Relaxed crystal structures

Zr4Co2Cd2In3 (Pbam), relaxed in r2SCAN:
{"group": "Pbam", "cell": {"a": 17.706, "b": 7.439, "c": 3.327}, "sites": [["In", "2a", 0, 0, 0], ["Zr", "4g", 0.2204, 0.2769, 0], ["Zr", "4g", 0.4149, 0.1413, 0], ["Co", "4h", 0.3074, 0.0674, 0.5], ["Cd", "4h", 0.5689, 0.1932, 0.5], ["In", "4h", 0.8438, 0.0473, 0.5]]}
